Relaxed structures from a DFT study of an ordered monolayer of the phosphonic acid C18H39O3P (R-PO(OH)2 → RPO3* + H2, R = octadecyl) on bare W(110)

They can include metastable forms, forms that only their symmetry keeps from distorting, and reference structures, such as a clean host or a free molecule. Many lattices were held, and may come from another functional. Learned potentials proposed many of the starting structures, and made any amorphous part.

A slab (18 C, 37 H, 3 O, 1 P and 12 W atoms), relaxed in rev-vdW-DF2 with the first 6 atoms held:
71
Lattice="0.9126 5.1624 0 -3.6504 2.5812 0 0 0 54" pbc="T T F"
W -1.825 1.291 1
W -2.738 3.872 1
W 0 3.872 1
W 0 0 3.235
W -0.913 2.581 3.235
W -1.825 5.162 3.235
W -1.826 1.292 5.47
W -2.739 3.872 5.471
W -0.001 3.873 5.487
W -0.904 2.586 7.731
W -1.836 5.172 7.695
W -2.738 7.736 7.733
O -0.78 2.804 9.755
O 0.748 4.973 9.77
O -1.761 5.117 9.763
P -0.562 4.271 10.251
C -0.519 4.194 12.044
H -1.781 2.442 12.121
H 0.443 3.711 12.296
H -0.468 5.229 12.428
H -2.64 3.943 12.453
C -1.69 3.41 12.648
C -1.5 3.177 14.148
H -1.812 6.558 14.245
H -0.532 2.661 14.308
H -3.584 2.879 14.672
H -1.408 4.15 14.672
C -2.615 2.354 14.791
C -2.367 2.062 16.271
H -1.399 1.533 16.379
H -2.691 5.449 16.369
H -2.246 3.017 16.821
H 0.127 4.35 16.847
C -2.557 6.395 16.93
C -2.275 6.076 18.399
H 0.141 1.718 18.493
H -1.306 5.544 18.476
H -0.683 3.194 19.001
H -2.14 7.021 18.962
C 0.284 2.657 19.064
C -3.067 4.901 20.525
H -0.648 0.54 20.618
H -2.098 4.367 20.587
H -1.472 2.013 21.136
H -2.926 5.839 21.098
C -0.503 1.477 21.193
C -0.199 1.134 22.651
H -2.88 3.181 22.708
H -0.515 4.515 22.741
H -0.057 2.07 23.226
C -0.372 5.45 23.318
H -1.34 5.985 23.262
C -0.065 5.106 24.776
H -2.745 7.155 24.832
H -1.29 3.321 24.869
H -0.837 0.879 25.352
C -1.149 4.257 25.444
H -2.119 4.79 25.388
C -0.839 3.916 26.902
H -2.061 2.13 27.003
H 0.131 3.385 26.956
H -2.891 3.599 27.519
H -0.697 4.853 27.475
C -1.919 3.068 27.575
C -1.61 2.729 29.034
H -0.638 2.202 29.085
H -1.931 6.093 29.145
H -1.473 3.665 29.606
C -1.781 7.039 29.692
H -2.75 7.566 29.703
H -1.525 6.787 30.733

A slab (18 C, 37 H, 3 O, 1 P and 12 W atoms), relaxed in rev-vdW-DF2 with the first 6 atoms held:
71
Lattice="0.9126 5.1624 0 -3.6504 2.5812 0 0 0 54" pbc="T T F"
W -1.825 1.291 1
W -2.738 3.872 1
W 0 3.872 1
W 0 0 3.235
W -0.913 2.581 3.235
W -1.825 5.162 3.235
W -1.826 1.291 5.469
W -2.74 3.872 5.485
W -0.001 3.872 5.469
W -3.642 2.585 7.731
W -0.923 2.59 7.692
W -1.825 5.153 7.725
O -0.844 2.539 9.763
O -3.523 2.802 9.763
O -1.986 4.966 9.753
P -3.296 4.271 10.247
C -3.205 4.239 12.041
H -1.955 5.997 12.16
H -2.433 3.485 12.282
H -0.515 1.264 12.421
H -0.01 3.741 12.463
C -2.852 5.594 12.666
C -2.599 5.474 14.17
H -2.219 2.041 14.304
H -1.807 4.717 14.341
H 0.147 2.494 14.671
H 0.656 4.956 14.708
C -2.187 6.787 14.833
C -1.855 6.634 16.318
H -1.48 3.208 16.435
H -1.048 5.884 16.434
H -3.156 3.525 16.892
H -2.731 6.216 16.852
C -2.341 2.779 16.986
H -1.148 1.874 18.549
C -1.966 2.616 18.459
H -0.691 4.363 18.566
H -2.823 2.183 19.012
H -2.363 4.662 19.049
C -1.54 3.924 19.127
C -1.144 3.757 20.594
H -0.321 3.019 20.67
H 0.127 5.507 20.695
H -1.992 3.317 21.156
H -1.542 5.8 21.192
C -0.717 5.064 21.262
C -0.31 4.895 22.726
H 0.049 1.483 22.826
H 0.515 4.159 22.795
H -1.619 1.775 23.325
H -1.153 4.452 23.292
C -0.793 1.039 23.393
C -0.384 0.869 24.856
H -3.21 2.714 24.925
H -2.763 5.202 24.96
H -0.314 5.588 25.423
C 0.045 2.175 25.527
H -0.781 2.91 25.461
C -3.196 4.579 26.989
H -2.371 3.843 27.052
H -1.922 6.327 27.105
H -0.388 1.55 27.553
H 0.06 4.038 27.603
C -2.766 5.88 27.667
C -2.359 5.698 29.13
H -1.538 4.959 29.187
H -1.993 2.3 29.262
H 0.449 2.673 29.691
H 0.903 5.155 29.806
C -1.927 7.002 29.799
H -1.614 6.839 30.842

A slab (18 C, 37 H, 3 O, 1 P and 12 W atoms), relaxed in rev-vdW-DF2 with the first 6 atoms held:
71
Lattice="0.9126 5.1624 0 -3.6504 2.5812 0 0 0 54" pbc="T T F"
W -1.825 1.291 1
W -2.738 3.872 1
W 0 3.872 1
W 0 0 3.235
W -0.913 2.581 3.235
W -1.825 5.162 3.235
W -1.825 1.292 5.468
W -2.739 3.871 5.468
W -0.002 3.873 5.486
W -0.904 2.585 7.732
W -1.836 5.171 7.687
W -2.738 7.735 7.729
O -1.764 5.12 9.742
O -0.785 2.805 9.77
O 0.748 4.972 9.766
P -0.567 4.277 10.245
C -0.578 4.304 12.04
H -2.736 4.089 12.106
H -0.475 5.37 12.314
H 0.331 3.79 12.4
H -1.858 2.612 12.486
C -1.852 3.705 12.649
C -1.966 4.031 14.139
H -0.469 1.285 14.246
H -1.932 5.132 14.269
H -3.264 2.39 14.71
H -1.078 3.641 14.675
C -3.235 3.495 14.799
H 0.321 2.417 16.35
C -3.359 3.893 16.27
H -0.952 6.306 16.365
H -2.475 3.529 16.828
C -0.982 0.794 16.937
H -0.093 4.85 16.878
C -1.123 1.228 18.395
H -1.093 2.334 18.453
H -2.366 6.23 18.476
H -0.245 0.875 18.971
H -1.517 4.777 19.01
C -1.49 5.885 19.059
C -1.64 6.331 20.512
H -2.53 2.276 20.56
H -0.146 3.581 20.594
H -2.939 4.715 21.129
H -0.762 5.989 21.094
C -2.918 5.822 21.176
C 0.583 3.69 22.629
H -1.575 3.524 22.714
H 0.607 4.797 22.675
H -2.19 5.929 23.211
H -0.719 2.077 23.255
C -0.696 3.184 23.296
C -0.839 3.64 24.747
H -0.824 4.748 24.787
H -2.995 3.464 24.861
H 0.047 3.31 25.324
H -2.123 2.02 25.388
C -2.106 3.128 25.431
C -2.231 3.582 26.884
H -2.221 4.69 26.922
H -0.734 0.803 27.017
H -1.336 3.256 27.448
C -3.487 3.064 27.584
H -2.58 7.119 27.552
C 0.039 0.949 29.035
H 0.027 2.056 29.06
H -1.212 5.872 29.208
H -2.706 3.226 29.593
C -0.292 5.566 29.734
H -0.28 4.463 29.758
H -0.365 5.922 30.774

A slab (36 C, 74 H, 6 O, 2 P and 28 W atoms), relaxed in rev-vdW-DF2 with the first 14 atoms held:
146
Lattice="-9.1259 2.5812 0 -0.9126 -5.1624 0 0 0 54" pbc="T T F"
W -2.738 -3.872 1
W -9.126 -1.291 1
W -6.388 -1.291 1
W -3.65 -1.291 1
W -0.913 -1.291 1
W -7.301 1.291 1
W -4.563 1.291 1
W -7.301 -2.581 3.235
W -4.563 -2.581 3.235
W -1.825 -2.581 3.235
W -8.213 0 3.235
W -5.476 0 3.235
W -2.738 0 3.235
W 0 0 3.235
W -2.739 -3.87 5.479
W -9.126 -1.289 5.473
W -6.372 -1.307 5.481
W -3.651 -1.292 5.493
W -0.93 -1.274 5.484
W -7.303 1.288 5.472
W -4.561 1.29 5.478
W -8.215 0.002 7.569
W -7.307 -2.561 7.726
W -4.539 -2.595 7.738
W -1.802 -2.593 7.729
W -5.497 0.011 7.719
W -2.764 0.012 7.727
W -9.12 2.562 7.736
O -4.672 -2.494 9.815
O -1.592 -2.413 9.788
O -7.212 -2.261 9.758
O -0.111 -0.286 9.786
O -5.694 -0.163 9.764
O -2.655 -0.09 9.771
P -5.874 -1.629 10.273
P -1.449 -0.934 10.268
H -7.183 0.278 11.837
H -2.949 -3.967 11.913
C -6.027 -1.559 12.071
C -1.513 -0.908 12.06
H -6.758 -2.341 12.336
H -2.449 -1.442 12.304
H -5.062 -1.845 12.522
H -0.684 -1.515 12.464
C -2.455 -4.643 12.635
C -6.493 -0.179 12.57
H -5.618 0.496 12.608
H -1.421 -4.269 12.751
H -7.945 1.778 13.723
H -3.58 -2.47 13.818
H -8.136 -0.793 13.829
H -3.334 0.226 13.788
C -7.183 -0.236 13.933
C -2.296 0.573 13.966
C -7.46 1.155 14.502
C -3.257 -3.196 14.588
H -6.572 -0.814 14.653
H -1.858 -0.144 14.686
H -6.497 1.656 14.726
H -2.238 -2.88 14.887
H -5.217 -3.416 15.458
H -9.326 0.726 15.507
H -9.793 -1.925 15.58
H -4.556 -0.972 15.568
C -4.206 -3.095 15.78
C -8.334 1.152 15.756
C -9.425 -2.619 16.362
C -4.293 -1.689 16.369
H -7.898 0.472 16.514
H -3.901 -3.812 16.566
H -8.435 -2.225 16.668
H -3.293 -1.377 16.731
H -6.301 -1.893 17.14
H -1.337 -0.361 17.239
H -5.684 0.548 17.283
H -1.695 -3.052 17.389
C -5.305 -1.572 17.506
C -0.338 -0.001 17.557
C -5.413 -0.164 18.087
C -1.386 -3.772 18.173
H -5.04 -2.284 18.311
H -9.12 1.864 18.329
H -9.518 -0.846 18.518
H -4.418 0.16 18.452
H -7.422 -0.378 18.859
H -3.37 -4.051 18.991
H -7.726 -3.098 19.024
H -2.8 -1.592 19.153
C -6.426 -0.057 19.226
C -2.375 -3.708 19.337
C -6.536 1.346 19.82
C -2.506 -2.311 19.943
H -6.157 -0.775 20.025
H -2.068 -4.425 20.123
H -6.452 -3.494 20.182
H -1.512 -1.972 20.299
H -8.54 1.118 20.604
H -4.5 -2.571 20.741
H -8.848 -1.6 20.782
H -3.921 -0.117 20.909
C -7.543 1.439 20.966
C -3.506 -2.235 21.096
C -8.567 -2.325 21.572
C -3.632 -0.836 21.7
H -7.266 0.717 21.758
H -3.213 -2.953 21.887
H -7.57 -2.003 21.934
H -2.638 -0.503 22.06
H -0.527 0.011 22.361
H -0.853 -2.702 22.538
H -5.63 -1.088 22.492
C -9.571 -2.241 22.721
H -5.045 1.362 22.673
C -4.635 -0.758 22.851
C -9.691 -0.843 23.327
C -4.757 0.639 23.46
H -8.373 2.201 23.511
H -4.348 -1.48 23.639
H -8.695 -0.514 23.684
H -3.762 0.968 23.819
H -2.561 -3.674 24.122
H -6.755 0.394 24.249
H -1.99 -1.23 24.318
C -1.564 -3.348 24.48
H -7.064 -2.325 24.458
C -5.758 0.713 24.612
C -1.681 -1.955 25.097
C -6.783 -3.06 25.238
H -1.276 -4.073 25.264
H -0.681 -1.622 25.436
H -5.475 -0.019 25.392
H -5.788 -2.743 25.606
H -3.654 -2.222 25.933
H -7.87 1.861 26.018
H -3.088 0.247 26.13
C -2.656 -1.887 26.272
H -8.18 -0.846 26.261
C -7.788 -2.988 26.388
C -2.762 -0.491 26.882
H -2.342 -2.611 27.046
C -7.888 -1.598 27.011
H -6.596 1.436 27.162
H -1.786 -0.154 27.269
H -6.919 -1.283 27.431
H -3.48 -0.463 27.715
H -8.63 -1.568 27.824

A slab (36 C, 74 H, 6 O, 2 P and 28 W atoms), relaxed in rev-vdW-DF2 with the first 14 atoms held:
146
Lattice="4.563 10.3248 0 -3.6504 2.5812 0 0 0 54" pbc="T T F"
W -1.825 1.291 1
W -2.738 3.872 1
W 0 3.872 1
W -0.913 6.453 1
W 1.825 6.453 1
W 0.913 9.034 1
W 3.65 9.034 1
W 0 0 3.235
W -0.913 2.581 3.235
W -1.825 5.162 3.235
W 0.913 5.162 3.235
W 0 7.744 3.235
W 2.738 7.744 3.235
W 1.825 10.325 3.235
W -2.737 3.873 5.426
W -1.822 1.294 5.478
W -0.002 3.871 5.485
W -0.916 6.452 5.498
W 1.822 6.452 5.483
W 0.916 9.034 5.476
W 3.652 9.033 5.494
W -0.913 2.584 7.583
W 0.01 0.024 7.721
W -1.837 5.141 7.737
W 0.898 5.158 7.728
W 0.004 7.725 7.729
W 2.737 7.763 7.739
W 1.841 10.329 7.707
O 4.437 10.14 9.747
O 0.998 5.09 9.802
O -1.709 5.355 9.774
O -0.153 7.512 9.758
O 2.91 7.972 9.805
O 1.763 10.407 9.754
P -1.45 6.816 10.275
P 0.57 11.258 10.26
H -1.724 1.385 11.902
H -2.664 2.872 12.014
C 0.696 11.393 12.048
C -1.311 6.701 12.072
H 0.497 7.876 12.067
H -0.896 5.692 12.249
C -2.59 1.845 12.416
H 3.44 9.32 12.423
H 1.321 4.126 12.501
H 0.708 10.373 12.468
C -0.401 7.764 12.702
H -0.914 8.744 12.692
H -0.194 2.177 13.719
C -2.327 1.887 13.919
H -1.112 3.68 13.911
H 1.903 8.46 13.968
H 0.461 6.378 14.116
C 0.03 7.4 14.126
C -1.041 2.633 14.271
H 2.297 11.179 14.316
H -3.183 2.364 14.437
C 1.068 8.37 14.691
H -0.848 7.355 14.796
H 0.624 9.381 14.774
H -2.248 5.448 15.567
C -0.736 2.624 15.767
H 0.523 4.385 15.803
H 3.535 8.957 15.798
H 2.045 6.927 15.974
C 1.635 7.954 16.049
H -0.693 1.576 16.123
C 0.569 3.327 16.132
H -1.574 3.098 16.316
C 2.727 8.897 16.554
H 2.314 9.922 16.64
H 0.819 7.903 16.794
H -0.627 6.049 17.421
C 0.881 3.272 17.627
H 1.584 12.047 17.623
H 2.18 5.002 17.684
H 0.077 10.032 17.816
C 3.325 8.481 17.897
H 0.902 2.214 17.955
C -1.447 6.52 17.998
H 0.056 3.75 18.192
C 0.78 11.999 18.384
H 4.027 10.448 18.464
H 2.524 8.435 18.658
H 1.017 6.607 19.28
H -1.271 2.236 19.465
C -1.129 6.438 19.49
H 0.195 8.149 19.557
H 1.777 10.554 19.649
C 1.377 11.585 19.728
H -1.119 5.375 19.804
C 0.205 7.083 19.863
H 1.707 4.337 20.067
C -2.081 2.195 20.219
H -2.482 3.226 20.293
H 0.573 11.54 20.487
H 2.674 7.153 21.144
H 0.416 2.767 21.328
C 0.527 6.987 21.353
H 1.854 8.694 21.433
H 3.47 11.077 21.494
C -1.497 1.782 21.57
H 0.533 5.922 21.658
C 1.862 7.626 21.731
H -0.285 7.466 21.935
C -0.401 2.72 22.074
H -0.806 3.749 22.147
H -2.31 1.734 22.32
H 0.677 10.282 23.028
H -1.565 5.873 23.214
C 2.179 7.518 23.221
H 3.494 9.233 23.328
C 0.171 2.305 23.429
H -3.072 3.858 23.354
H 2.191 6.449 23.515
C 3.508 8.162 23.613
H 1.361 7.984 23.804
C 1.259 3.243 23.949
H 0.852 4.272 24.019
H -0.65 2.252 24.17
H 2.312 10.832 24.933
H 0.089 6.376 25.13
C 0.165 10.62 25.105
H -1.432 4.376 25.238
H 1.457 12.349 25.244
C -1.838 5.405 25.31
H 0.186 9.548 25.386
C 1.481 11.275 25.518
H 2.986 8.488 25.685
C -0.754 6.338 25.847
H -1.154 7.37 25.902
H 0.982 2.772 26.04
H -0.619 1.081 26.858
C 1.785 11.14 27.011
H 1.714 6.908 27.077
H -1.511 2.581 27.205
H 0.172 4.897 27.166
C -0.229 5.927 27.224
H 1.827 10.066 27.275
C -1.474 1.498 27.417
H 0.944 11.563 27.592
C 0.848 6.871 27.758
H -1.075 5.885 27.936
H 0.458 7.898 27.856
H -1.264 1.375 28.491
H 1.213 6.556 28.748

A slab (36 C, 74 H, 6 O, 2 P and 28 W atoms), relaxed in rev-vdW-DF2 with the first 14 atoms held:
146
Lattice="-9.1259 2.5812 0 -0.9126 -5.1624 0 0 0 54" pbc="T T F"
W -2.738 -3.872 1
W -9.126 -1.291 1
W -6.388 -1.291 1
W -3.65 -1.291 1
W -0.913 -1.291 1
W -7.301 1.291 1
W -4.563 1.291 1
W -7.301 -2.581 3.235
W -4.563 -2.581 3.235
W -1.825 -2.581 3.235
W -8.213 0 3.235
W -5.476 0 3.235
W -2.738 0 3.235
W 0 0 3.235
W -2.726 -3.879 5.487
W -9.115 -1.292 5.499
W -6.394 -1.282 5.486
W -3.643 -1.292 5.484
W -0.907 -1.301 5.496
W -7.309 1.302 5.474
W -4.579 1.28 5.468
W -4.576 -2.644 7.625
W -0.919 -5.081 7.723
W -1.81 -2.539 7.678
W -8.181 0.018 7.742
W -5.493 0.015 7.66
W -2.742 -0.02 7.685
W -7.271 -2.601 7.75
O -4.292 -0.049 9.478
O -2.216 -1.427 9.579
O -4.494 -2.589 9.75
O -7.399 -2.521 9.833
O -9.933 -2.225 9.786
O -8.355 -0.163 9.802
P -3.686 -1.347 10.14
P -8.582 -1.629 10.293
H -4.261 0.96 11.693
H -0.589 -2.239 11.944
C -3.76 -1.141 11.924
C -8.702 -1.581 12.1
H -4.717 -1.631 12.179
H -9.487 -2.31 12.362
H -2.963 -1.749 12.386
C -3.777 0.308 12.441
H -7.756 -1.958 12.526
H -2.742 0.682 12.556
C -9.048 -0.185 12.651
H -8.126 0.425 12.69
H -5.951 -2.683 13.543
H -5.566 0.001 13.59
C -4.544 0.392 13.764
H -1.558 -3.344 13.936
H -1.28 -0.777 13.884
C -0.585 -2.822 14.029
C -5.57 -3.359 14.333
H -4.088 -0.279 14.517
H -4.566 -2.975 14.603
C -0.807 -1.437 14.638
H -9.107 -0.858 14.723
H -8.951 1.607 14.864
H -6.594 1.532 15.241
H -6.928 -1.163 15.332
C -6.501 -3.275 15.542
H -3.138 -4.522 15.736
H -2.665 -1.868 15.656
C -1.67 -1.444 15.9
C -6.621 -1.87 16.129
H -5.245 1.187 16.327
H -5.624 -1.523 16.466
C -1.848 -0.055 16.512
H -1.231 -2.128 16.652
H -1.772 -4.819 16.813
H -8.606 -2.126 16.944
H -8.039 0.329 17.099
C -7.609 -1.786 17.29
H -3.787 -0.411 17.402
H -4.209 -3.091 17.527
C -2.795 -0.026 17.712
C -7.734 -0.386 17.888
H -7.308 -2.499 18.082
H -6.738 -0.043 18.232
C -3.872 -3.794 18.314
H -2.432 -0.725 18.489
H -2.883 -3.418 18.645
H -0.59 -3.244 18.709
H -9.172 1.796 18.872
C -8.721 -0.315 19.052
H -4.928 1.05 19.157
H -5.332 -1.642 19.296
C -4.849 -3.744 19.489
C -8.856 1.081 19.657
H -8.412 -1.029 19.84
H -7.86 1.431 19.996
C -5.004 -2.346 20.086
H -3.605 0.715 20.277
H -4.013 -1.979 20.419
H -1.704 -1.799 20.492
H -2.095 -4.497 20.646
C -0.71 -1.44 20.828
H -6.976 -2.648 20.925
H -6.454 -0.18 21.068
C -5.983 -2.286 21.258
C -0.854 -0.044 21.431
H -0.388 -2.15 21.614
H -9.898 -2.265 21.762
C -6.129 -0.887 21.856
H -5.657 -2.991 22.047
H -5.135 -0.526 22.188
H -2.819 -0.359 22.282
H -3.231 -3.051 22.425
C -1.826 0.01 22.609
H -8.101 -1.181 22.698
H -7.569 1.283 22.858
C -7.105 -0.826 23.03
C -2.891 -3.755 23.209
H -1.491 -0.693 23.395
H -1.897 -3.386 23.532
C -7.241 0.569 23.639
H -6.781 -1.538 23.814
H -6.244 0.924 23.966
H -3.938 1.089 24.069
H -4.358 -1.606 24.226
C -3.856 -3.706 24.393
H -9.21 0.281 24.488
H -9.569 -2.424 24.667
C -8.21 0.625 24.819
C -4.004 -2.313 25.002
H -3.516 -4.414 25.173
H -3.008 -1.941 25.312
C -8.334 2.015 25.441
H -7.887 -0.097 25.594
H -8.247 -2.805 25.774
H -5.949 -2.636 25.888
H -5.436 -0.145 26.057
C -4.952 -2.269 26.201
H -1.174 -0.849 26.293
H -1.536 -3.539 26.491
C -0.175 -0.508 26.625
C -5.084 -0.873 26.808
H -4.598 -2.979 26.971
C -1.197 -4.276 27.238
H -4.111 -0.512 27.183
H -8.976 1.35 27.396
H -9.345 -1.352 27.616
H -5.794 -0.859 27.65
H -1.908 -4.254 28.079

A slab (18 C, 37 H, 3 O, 1 P and 16 W atoms), relaxed in rev-vdW-DF2 with the first 8 atoms held:
75
Lattice="-5.4756 0 0 -0.9126 -5.1624 0 0 0 54" pbc="T T F"
W -5.476 -3.872 1
W -2.738 -3.872 1
W -3.65 -1.291 1
W -0.913 -1.291 1
W -4.563 -2.581 3.235
W -1.825 -2.581 3.235
W -2.738 0 3.235
W 0 0 3.235
W -5.476 -3.87 5.487
W -2.756 -3.858 5.489
W -3.64 -1.307 5.473
W -0.912 -1.286 5.479
W -5.455 -0.012 7.582
W -1.82 -2.597 7.744
W -2.725 -0.01 7.729
W -4.613 -2.558 7.758
O -3.507 -4.981 9.766
O -1.937 -2.905 9.786
O -4.47 -2.634 9.843
P -3.281 -3.521 10.289
H -1.246 -0.435 11.669
C -3.15 -3.712 12.072
H -1.068 -4.321 12.219
C -2.068 -4.764 12.388
H -4.137 -4.054 12.428
H -2.942 -2.733 12.54
H -0.431 -2.077 13.205
C -1.257 -0.175 13.801
H -4.722 -0.98 13.92
C -0.291 -1.34 14.02
H -2.293 -0.532 13.969
H -1.995 -4.55 14.558
H -5.132 -3.941 14.762
C -0.469 -2.03 15.371
H -3.949 -2.862 15.507
H -1.517 -2.383 15.459
C -4.999 -3.21 15.583
H -0.332 -1.296 16.187
H -3.454 -0.653 16.313
C -5.205 -3.916 16.922
H -0.776 -4.275 16.987
C -4.253 -5.09 17.142
H -3.206 -4.73 17.082
H -5.088 -3.186 17.746
H -2.696 -2.533 17.862
H -4.599 -1.009 18.531
C -3.554 -0.643 18.474
H -1.551 -1.442 18.649
C -2.596 -1.811 18.696
H -4.361 -5.08 19.304
H -1.956 -4.425 19.421
C -2.817 -2.532 20.024
H -3.861 -2.902 20.071
H -0.812 -3.328 20.199
C -1.856 -3.698 20.25
H -2.719 -1.809 20.856
H -0.292 -1.143 20.995
H -3.114 -4.787 21.633
C -2.073 -4.412 21.583
C -0.192 -0.408 21.817
H -4.627 -0.032 21.758
H -1.979 -3.682 22.41
H -5.002 -3.012 22.595
H -1.437 -1.492 23.216
C -0.399 -1.111 23.158
H -3.86 -1.882 23.327
C -4.898 -2.261 23.402
H -0.304 -0.372 23.977
H -4.185 -4.849 24.206
H -0.651 -3.32 24.829
C -5.089 -2.941 24.757
C -4.104 -4.084 24.996
H -3.065 -3.716 24.991
H -4.987 -2.186 25.559
H -4.279 -4.58 25.963

A slab (18 C, 37 H, 3 O, 1 P and 16 W atoms), relaxed in rev-vdW-DF2 with the first 8 atoms held:
75
Lattice="5.4756 0 0 -1.8252 5.1624 0 0 0 54" pbc="T T F"
W 0.913 1.291 1
W 3.65 1.291 1
W 0 3.872 1
W 2.738 3.872 1
W 0 0 3.235
W 2.738 0 3.235
W -0.913 2.581 3.235
W 1.825 2.581 3.235
W 0.915 1.29 5.498
W 3.636 1.302 5.46
W 0.021 3.858 5.494
W 2.741 3.87 5.498
W 5.449 0.018 7.589
W 2.726 0.002 7.738
W -0.914 2.59 7.742
W 1.868 2.555 7.78
O 1.743 2.658 9.841
O -0.793 2.831 9.799
O 0.689 4.971 9.783
P 0.524 3.504 10.295
H -1.252 5.004 11.692
C 0.411 3.652 12.08
H 1.249 4.301 12.388
H 0.56 2.663 12.547
H 3.76 3.489 12.472
C -0.943 4.279 12.469
H 4.614 0.981 13.363
H 1.659 0.671 13.743
C -0.901 5.007 13.812
C 5.037 0.408 14.214
H 2.507 4.735 14.394
H -0.527 4.33 14.605
H 3.29 2.42 14.972
H 0.306 2.144 15.267
C -0.395 1.305 15.45
C 3.709 1.862 15.834
H 3.01 1.023 16.017
H 0.026 0.741 16.305
H 1.937 3.874 16.578
H -1.045 3.616 16.879
C 3.736 2.773 17.061
C 2.36 3.32 17.44
H 1.667 2.476 17.624
H 4.158 2.217 17.922
H 2.406 0.171 18.181
H 3.075 5.078 18.481
C 2.382 4.234 18.665
C 1.004 4.78 19.043
H 0.312 3.936 19.228
H 2.805 3.681 19.527
H 1.052 1.633 19.791
H 3.546 1.375 20.085
C 2.853 0.531 20.269
C 1.477 1.078 20.651
H 0.784 0.234 20.837
H 1.452 5.139 21.13
H -0.295 3.097 21.411
H 2.199 2.832 21.693
C 1.505 1.989 21.878
C 0.132 2.537 22.267
H -0.563 1.694 22.451
H 1.932 1.433 22.736
H 3.845 4.561 23.046
H 0.864 4.285 23.311
C 0.169 3.444 23.498
C -1.199 3.997 23.898
H 3.579 3.158 24.087
H 0.598 2.883 24.351
H 4.333 0.865 24.683
H 1.376 0.573 24.942
C -1.152 4.902 25.13
C 4.778 0.295 25.516
H 2.253 4.645 25.769
H -0.727 4.335 25.979
H 4.841 0.968 26.386

A slab (18 C, 37 H, 3 O, 1 P and 16 W atoms), relaxed in rev-vdW-DF2 with the first 8 atoms held:
75
Lattice="-5.4756 0 0 -0.9126 -5.1624 0 0 0 54" pbc="T T F"
W -5.476 -3.872 1
W -2.738 -3.872 1
W -3.65 -1.291 1
W -0.913 -1.291 1
W -4.563 -2.581 3.235
W -1.825 -2.581 3.235
W -2.738 0 3.235
W 0 0 3.235
W -5.463 -3.857 5.484
W -2.749 -3.882 5.472
W -3.652 -1.286 5.495
W -0.924 -1.282 5.493
W -6.35 -5.16 7.635
W -4.548 -2.566 7.68
W -1.895 -2.639 7.667
W -3.63 -5.128 7.781
O -5.25 -1.149 9.441
O -1.755 -2.689 9.788
O -2.158 -0.165 9.848
P -1.184 -1.315 10.195
H -4.455 -2.526 11.363
C -0.704 -1.32 11.926
H -0.231 -0.339 12.114
H -5.729 -3.428 12.186
C -5.184 -2.466 12.192
H -1.601 -1.385 12.565
H -2.754 -3.522 12.857
C -4.418 -2.301 13.503
H -3.877 -1.334 13.48
C -3.417 -3.433 13.74
H -3.963 -4.396 13.8
H -0.898 -4.457 14.396
H -5.12 -2.235 14.356
H -2.039 -2.279 14.944
C -2.584 -3.243 15.007
C -1.583 -4.37 15.261
H -1.212 -0.173 15.315
H -3.257 -3.147 15.88
H -3.644 -0.234 15.929
C -0.764 -4.179 16.539
H -5.699 -3.213 16.484
C -4.325 -0.141 16.797
H -4.867 -1.106 16.858
H -1.449 -4.089 17.404
H -1.822 -1.166 17.46
H -3.873 -4.142 18.009
C -4.415 -5.106 18.07
C -2.501 -1.069 18.33
H -3.043 -2.033 18.396
H -5.096 -5.012 18.938
H -5.471 -2.097 18.999
H -2.044 -5.067 19.535
C -1.676 -0.868 19.601
H -1.221 -2.956 19.938
C -0.676 -1.994 19.867
H -2.355 -0.768 20.469
H -3.651 -3.024 20.556
C -5.329 -1.785 21.139
H -4.782 -0.824 21.065
C -4.334 -2.911 21.42
H -4.882 -3.871 21.498
H -0.536 -1.674 22.003
H -1.839 -3.941 22.126
H -2.965 -1.733 22.609
C -3.515 -2.691 22.692
C -2.523 -3.816 22.987
H -3.071 -4.774 23.08
H -4.199 -2.572 23.554
H -5.499 -4.861 23.705
H -1.157 -2.622 24.158
C -1.703 -3.579 24.256
C -6.19 -4.707 24.551
H -0.33 -0.497 24.723
H -2.39 -3.451 25.114
H -5.583 -4.495 25.445
